Relaxed surfaces of TaNb3Te8 (P-6m2)

Miller indices refer to the conventional cell with roughly a = 3.7 Å, c = 27.9 Å. A slab's termination, or an adsorbate's site, needn't be the most stable one. Unless it was free, the lattice is the bulk crystal's, which may come from another functional.

A (0001) slab with OH added as an adsorbate (1 H, 9 Nb, 1 O, 3 Ta and 24 Te atoms), relaxed in RPBE with the first 30 atoms held:
38
Lattice="0 6.4143 0 -5.555 3.2072 0 0 0 39.3291" pbc="T T F"
Te -1.852 1.069 6.158
Te -3.703 4.276 6.158
Te 0 4.276 6.158
Nb -3.703 2.138 8.034
Nb 0 2.138 8.034
Nb -1.852 5.345 8.034
Te -1.852 1.069 9.867
Te -3.703 4.276 9.867
Te 0 4.276 9.867
Te 0 0 13.07
Te -1.852 3.207 13.07
Te -3.703 6.414 13.07
Nb -3.703 2.138 14.902
Nb 0 2.138 14.902
Nb -1.852 5.345 14.902
Te 0 0 16.734
Te -1.852 3.207 16.734
Te -3.703 6.414 16.734
Te -1.852 1.069 19.937
Te -3.703 4.276 19.937
Te 0 4.276 19.937
Nb -3.703 2.138 21.76
Nb 0 2.138 21.76
Nb -1.852 5.345 21.76
Te -1.852 1.069 23.604
Te -3.703 4.276 23.604
Te 0 4.276 23.604
Te -3.703 2.138 26.959
Te 0 2.138 26.959
Te -1.852 5.345 26.959
Ta -5.465 3.155 28.869
Ta -1.852 3.311 28.87
Ta -3.793 6.362 28.87
O -1.851 1.069 28.995
H -1.851 1.069 29.986
Te -1.852 5.205 30.86
Te -5.434 5.415 30.86
Te -3.825 8.622 30.86

A (0001) slab with O added as an adsorbate (9 Nb, 1 O, 3 Ta and 24 Te atoms), relaxed in RPBE with the first 30 atoms held:
37
Lattice="0 6.4143 0 -5.555 3.2072 0 0 0 39.3291" pbc="T T F"
Te -1.852 1.069 6.158
Te -3.703 4.276 6.158
Te 0 4.276 6.158
Nb -3.703 2.138 8.034
Nb 0 2.138 8.034
Nb -1.852 5.345 8.034
Te -1.852 1.069 9.867
Te -3.703 4.276 9.867
Te 0 4.276 9.867
Te 0 0 13.07
Te -1.852 3.207 13.07
Te -3.703 6.414 13.07
Nb -3.703 2.138 14.902
Nb 0 2.138 14.902
Nb -1.852 5.345 14.902
Te 0 0 16.734
Te -1.852 3.207 16.734
Te -3.703 6.414 16.734
Te -1.852 1.069 19.937
Te -3.703 4.276 19.937
Te 0 4.276 19.937
Nb -3.703 2.138 21.76
Nb 0 2.138 21.76
Nb -1.852 5.345 21.76
Te -1.852 1.069 23.604
Te -3.703 4.276 23.604
Te 0 4.276 23.604
Te -3.703 2.138 26.959
Te 0 2.138 26.959
Te -1.852 5.345 26.959
Ta -1.966 3.263 28.761
Ta -3.712 6.287 28.761
Ta -5.354 3.323 28.925
O -0.856 5.92 30.409
Te -0.14 2.372 30.672
Te -3.571 8.314 30.672
Te -2.552 4.941 30.907

A (0001) slab with O added as an adsorbate (9 Nb, 1 O, 3 Ta and 24 Te atoms), relaxed in RPBE with the first 30 atoms held:
37
Lattice="0 6.4143 0 -5.555 3.2072 0 0 0 39.3291" pbc="T T F"
Te -3.703 2.138 6.172
Te 0 2.138 6.172
Te -1.852 5.345 6.172
Ta 0 0 8.032
Ta -1.852 3.207 8.032
Ta -3.703 6.414 8.032
Te -3.703 2.138 9.87
Te 0 2.138 9.87
Te -1.852 5.345 9.87
Te -1.852 1.069 13.225
Te -3.703 4.276 13.225
Te 0 4.276 13.225
Nb -3.703 2.138 15.069
Nb 0 2.138 15.069
Nb -1.852 5.345 15.069
Te -1.852 1.069 16.892
Te -3.703 4.276 16.892
Te 0 4.276 16.892
Te 0 0 20.095
Te -1.852 3.207 20.095
Te -3.703 6.414 20.095
Nb -3.703 2.138 21.927
Nb 0 2.138 21.927
Nb -1.852 5.345 21.927
Te 0 0 23.759
Te -1.852 3.207 23.759
Te -3.703 6.414 23.759
Te -1.852 1.069 26.962
Te -3.703 4.276 26.962
Te 0 4.276 26.962
Nb -0.096 2.179 28.764
Nb -1.864 5.242 28.764
Nb -3.532 2.237 28.923
O -4.606 8.032 30.395
Te -3.845 4.496 30.69
Te -1.732 7.251 30.69
Te -0.742 3.848 30.9

A (0001) slab with O added as an adsorbate (9 Nb, 1 O, 3 Ta and 24 Te atoms), relaxed in RPBE with the first 30 atoms held:
37
Lattice="0 6.4143 0 -5.555 3.2072 0 0 0 39.3291" pbc="T T F"
Te -1.852 1.069 6.158
Te -3.703 4.276 6.158
Te 0 4.276 6.158
Nb -3.703 2.138 8.034
Nb 0 2.138 8.034
Nb -1.852 5.345 8.034
Te -1.852 1.069 9.867
Te -3.703 4.276 9.867
Te 0 4.276 9.867
Te 0 0 13.07
Te -1.852 3.207 13.07
Te -3.703 6.414 13.07
Nb -3.703 2.138 14.902
Nb 0 2.138 14.902
Nb -1.852 5.345 14.902
Te 0 0 16.734
Te -1.852 3.207 16.734
Te -3.703 6.414 16.734
Te -1.852 1.069 19.937
Te -3.703 4.276 19.937
Te 0 4.276 19.937
Nb -3.703 2.138 21.76
Nb 0 2.138 21.76
Nb -1.852 5.345 21.76
Te -1.852 1.069 23.604
Te -3.703 4.276 23.604
Te 0 4.276 23.604
Te -3.703 2.138 26.959
Te 0 2.138 26.959
Te -1.852 5.345 26.959
Ta 0 0 28.81
Ta -1.852 3.207 28.825
Ta -3.703 6.414 28.81
Te -5.323 5.212 30.719
Te -1.852 5.613 30.719
Te -3.935 8.419 30.719
O -1.852 3.207 30.865

A (0001) slab with O added as an adsorbate (9 Nb, 1 O, 3 Ta and 24 Te atoms), relaxed in RPBE with the first 30 atoms held:
37
Lattice="0 6.4143 0 -5.555 3.2072 0 0 0 39.3291" pbc="T T F"
Te -1.852 1.069 6.158
Te -3.703 4.276 6.158
Te 0 4.276 6.158
Nb -3.703 2.138 8.034
Nb 0 2.138 8.034
Nb -1.852 5.345 8.034
Te -1.852 1.069 9.867
Te -3.703 4.276 9.867
Te 0 4.276 9.867
Te 0 0 13.07
Te -1.852 3.207 13.07
Te -3.703 6.414 13.07
Nb -3.703 2.138 14.902
Nb 0 2.138 14.902
Nb -1.852 5.345 14.902
Te 0 0 16.734
Te -1.852 3.207 16.734
Te -3.703 6.414 16.734
Te -1.852 1.069 19.937
Te -3.703 4.276 19.937
Te 0 4.276 19.937
Nb -3.703 2.138 21.76
Nb 0 2.138 21.76
Nb -1.852 5.345 21.76
Te -1.852 1.069 23.604
Te -3.703 4.276 23.604
Te 0 4.276 23.604
Te -3.703 2.138 26.959
Te 0 2.138 26.959
Te -1.852 5.345 26.959
Ta -0.024 0.014 28.886
Ta -1.852 3.179 28.886
Ta -3.679 6.428 28.886
O -1.852 1.069 29.013
Te -3.849 2.222 30.805
Te -1.852 5.177 30.805
Te -5.41 5.429 30.805

A (0001) slab (9 Nb, 3 Ta and 24 Te atoms), relaxed in RPBE with the first 30 atoms held:
36
Lattice="0 6.4143 0 -5.555 3.2072 0 0 0 39.3291" pbc="T T F"
Te -1.852 1.069 6.158
Te -3.703 4.276 6.158
Te 0 4.276 6.158
Nb -3.703 2.138 8.034
Nb 0 2.138 8.034
Nb -1.852 5.345 8.034
Te -1.852 1.069 9.867
Te -3.703 4.276 9.867
Te 0 4.276 9.867
Te 0 0 13.07
Te -1.852 3.207 13.07
Te -3.703 6.414 13.07
Nb -3.703 2.138 14.902
Nb 0 2.138 14.902
Nb -1.852 5.345 14.902
Te 0 0 16.734
Te -1.852 3.207 16.734
Te -3.703 6.414 16.734
Te -1.852 1.069 19.937
Te -3.703 4.276 19.937
Te 0 4.276 19.937
Nb -3.703 2.138 21.76
Nb 0 2.138 21.76
Nb -1.852 5.345 21.76
Te -1.852 1.069 23.604
Te -3.703 4.276 23.604
Te 0 4.276 23.604
Te -3.703 2.138 26.959
Te 0 2.138 26.959
Te -1.852 5.345 26.959
Ta 0 0 28.799
Ta -1.852 3.207 28.8
Ta -3.703 6.414 28.8
Te -3.704 2.138 30.658
Te 0 2.138 30.658
Te -1.852 5.345 30.658

A (0001) slab with CO added as an adsorbate (1 C, 9 Nb, 1 O, 3 Ta and 24 Te atoms), relaxed in RPBE with the first 30 atoms held:
38
Lattice="0 6.4143 0 -5.555 3.2072 0 0 0 39.3291" pbc="T T F"
Te -3.703 2.138 6.172
Te 0 2.138 6.172
Te -1.852 5.345 6.172
Ta 0 0 8.032
Ta -1.852 3.207 8.032
Ta -3.703 6.414 8.032
Te -3.703 2.138 9.87
Te 0 2.138 9.87
Te -1.852 5.345 9.87
Te -1.852 1.069 13.225
Te -3.703 4.276 13.225
Te 0 4.276 13.225
Nb -3.703 2.138 15.069
Nb 0 2.138 15.069
Nb -1.852 5.345 15.069
Te -1.852 1.069 16.892
Te -3.703 4.276 16.892
Te 0 4.276 16.892
Te 0 0 20.095
Te -1.852 3.207 20.095
Te -3.703 6.414 20.095
Nb -3.703 2.138 21.927
Nb 0 2.138 21.927
Nb -1.852 5.345 21.927
Te 0 0 23.759
Te -1.852 3.207 23.759
Te -3.703 6.414 23.759
Te -1.852 1.069 26.962
Te -3.703 4.276 26.962
Te 0 4.276 26.962
Nb -3.703 2.138 28.799
Nb -0.001 2.138 28.798
Nb -1.851 5.345 28.798
Te -1.852 1.069 30.672
Te -3.703 4.277 30.669
Te 0 4.276 30.672
C -4.305 2.549 35.193
O -3.353 8.338 35.156

A (0001) slab with C added as an adsorbate (1 C, 9 Nb, 3 Ta and 24 Te atoms), relaxed in RPBE with the first 30 atoms held:
37
Lattice="0 6.4143 0 -5.555 3.2072 0 0 0 39.3291" pbc="T T F"
Te -1.852 1.069 6.158
Te -3.703 4.276 6.158
Te 0 4.276 6.158
Nb -3.703 2.138 8.034
Nb 0 2.138 8.034
Nb -1.852 5.345 8.034
Te -1.852 1.069 9.867
Te -3.703 4.276 9.867
Te 0 4.276 9.867
Te 0 0 13.07
Te -1.852 3.207 13.07
Te -3.703 6.414 13.07
Nb -3.703 2.138 14.902
Nb 0 2.138 14.902
Nb -1.852 5.345 14.902
Te 0 0 16.734
Te -1.852 3.207 16.734
Te -3.703 6.414 16.734
Te -1.852 1.069 19.937
Te -3.703 4.276 19.937
Te 0 4.276 19.937
Nb -3.703 2.138 21.76
Nb 0 2.138 21.76
Nb -1.852 5.345 21.76
Te -1.852 1.069 23.604
Te -3.703 4.276 23.604
Te 0 4.276 23.604
Te -3.703 2.138 26.959
Te 0 2.138 26.959
Te -1.852 5.345 26.959
C -1.852 6.817 28.837
Ta -1.852 3.028 28.852
Ta -5.386 3.27 28.869
Ta -3.873 6.477 28.869
Te -1.852 5.266 30.589
Te -3.718 2.147 30.836
Te -5.54 5.354 30.836

A (0001) slab with C added as an adsorbate (1 C, 9 Nb, 3 Ta and 24 Te atoms), relaxed in RPBE with the first 30 atoms held:
37
Lattice="0 6.4143 0 -5.555 3.2072 0 0 0 39.3291" pbc="T T F"
Te -3.703 2.138 6.172
Te 0 2.138 6.172
Te -1.852 5.345 6.172
Ta 0 0 8.032
Ta -1.852 3.207 8.032
Ta -3.703 6.414 8.032
Te -3.703 2.138 9.87
Te 0 2.138 9.87
Te -1.852 5.345 9.87
Te -1.852 1.069 13.225
Te -3.703 4.276 13.225
Te 0 4.276 13.225
Nb -3.703 2.138 15.069
Nb 0 2.138 15.069
Nb -1.852 5.345 15.069
Te -1.852 1.069 16.892
Te -3.703 4.276 16.892
Te 0 4.276 16.892
Te 0 0 20.095
Te -1.852 3.207 20.095
Te -3.703 6.414 20.095
Nb -3.703 2.138 21.927
Nb 0 2.138 21.927
Nb -1.852 5.345 21.927
Te 0 0 23.759
Te -1.852 3.207 23.759
Te -3.703 6.414 23.759
Te -1.852 1.069 26.962
Te -3.703 4.276 26.962
Te 0 4.276 26.962
C -1.852 2.523 28.844
Nb -1.852 5.15 28.857
Nb -5.387 5.408 28.872
Nb -3.871 8.615 28.872
Te -1.852 7.405 30.588
Te -3.722 4.287 30.853
Te -5.537 7.494 30.853

A (0001) slab with N added as an adsorbate (1 N, 9 Nb, 3 Ta and 24 Te atoms), relaxed in RPBE with the first 30 atoms held:
37
Lattice="0 6.4143 0 -5.555 3.2072 0 0 0 39.3291" pbc="T T F"
Te -1.852 1.069 6.158
Te -3.703 4.276 6.158
Te 0 4.276 6.158
Nb -3.703 2.138 8.034
Nb 0 2.138 8.034
Nb -1.852 5.345 8.034
Te -1.852 1.069 9.867
Te -3.703 4.276 9.867
Te 0 4.276 9.867
Te 0 0 13.07
Te -1.852 3.207 13.07
Te -3.703 6.414 13.07
Nb -3.703 2.138 14.902
Nb 0 2.138 14.902
Nb -1.852 5.345 14.902
Te 0 0 16.734
Te -1.852 3.207 16.734
Te -3.703 6.414 16.734
Te -1.852 1.069 19.937
Te -3.703 4.276 19.937
Te 0 4.276 19.937
Nb -3.703 2.138 21.76
Nb 0 2.138 21.76
Nb -1.852 5.345 21.76
Te -1.852 1.069 23.604
Te -3.703 4.276 23.604
Te 0 4.276 23.604
Te -3.703 2.138 26.959
Te 0 2.138 26.959
Te -1.852 5.345 26.959
Ta -3.703 6.359 28.751
Ta -5.235 3.284 29.019
Ta -2.172 3.284 29.019
N -3.703 8.303 29.59
Te -0.039 2.424 30.674
Te -1.813 5.631 30.674
Te -3.703 2.773 31.493

A (0001) slab with N added as an adsorbate (1 N, 9 Nb, 3 Ta and 24 Te atoms), relaxed in RPBE with the first 30 atoms held:
37
Lattice="0 6.4143 0 -5.555 3.2072 0 0 0 39.3291" pbc="T T F"
Te -1.852 1.069 6.158
Te -3.703 4.276 6.158
Te 0 4.276 6.158
Nb -3.703 2.138 8.034
Nb 0 2.138 8.034
Nb -1.852 5.345 8.034
Te -1.852 1.069 9.867
Te -3.703 4.276 9.867
Te 0 4.276 9.867
Te 0 0 13.07
Te -1.852 3.207 13.07
Te -3.703 6.414 13.07
Nb -3.703 2.138 14.902
Nb 0 2.138 14.902
Nb -1.852 5.345 14.902
Te 0 0 16.734
Te -1.852 3.207 16.734
Te -3.703 6.414 16.734
Te -1.852 1.069 19.937
Te -3.703 4.276 19.937
Te 0 4.276 19.937
Nb -3.703 2.138 21.76
Nb 0 2.138 21.76
Nb -1.852 5.345 21.76
Te -1.852 1.069 23.604
Te -3.703 4.276 23.604
Te 0 4.276 23.604
Te -3.703 2.138 26.959
Te 0 2.138 26.959
Te -1.852 5.345 26.959
Ta -0.016 0.009 28.874
Ta -1.852 3.189 28.874
Ta -3.688 6.423 28.874
N -1.852 1.069 28.968
Te -3.813 2.202 30.78
Te -1.852 5.218 30.78
Te -5.445 5.409 30.78

A (0001) slab with Cl added as an adsorbate (1 Cl, 9 Nb, 3 Ta and 24 Te atoms), relaxed in RPBE with the first 18 atoms held:
37
Lattice="0 6.4143 0 -5.555 3.2072 0 0 0 39.3291" pbc="T T F"
Te -3.703 2.138 6.172
Te 0 2.138 6.172
Te -1.852 5.345 6.172
Ta 0 0 8.032
Ta -1.852 3.207 8.032
Ta -3.703 6.414 8.032
Te -3.703 2.138 9.87
Te 0 2.138 9.87
Te -1.852 5.345 9.87
Te -1.852 1.069 13.225
Te -3.703 4.276 13.225
Te 0 4.276 13.225
Nb -3.703 2.138 15.069
Nb 0 2.138 15.069
Nb -1.852 5.345 15.069
Te -1.852 1.069 16.892
Te -3.703 4.276 16.892
Te 0 4.276 16.892
Te -1.902 3.179 22.042
Te -3.753 6.385 22.042
Te -0.05 6.386 22.042
Nb -0.049 2.109 23.895
Nb -1.902 5.316 23.896
Nb -3.753 8.524 23.895
Te -1.901 3.178 25.75
Te -3.753 6.386 25.75
Te -0.049 6.386 25.75
Te -0.195 4.163 30.884
Te -2.047 7.371 30.884
Te -3.902 4.162 31.19
Nb -0.38 2.133 32.812
Nb -1.864 5.338 32.809
Nb -3.897 8.226 32.812
Te -3.9 4.162 34.302
Te -0.197 4.164 34.743
Te -2.048 7.369 34.743
Cl -3.896 4.165 36.747
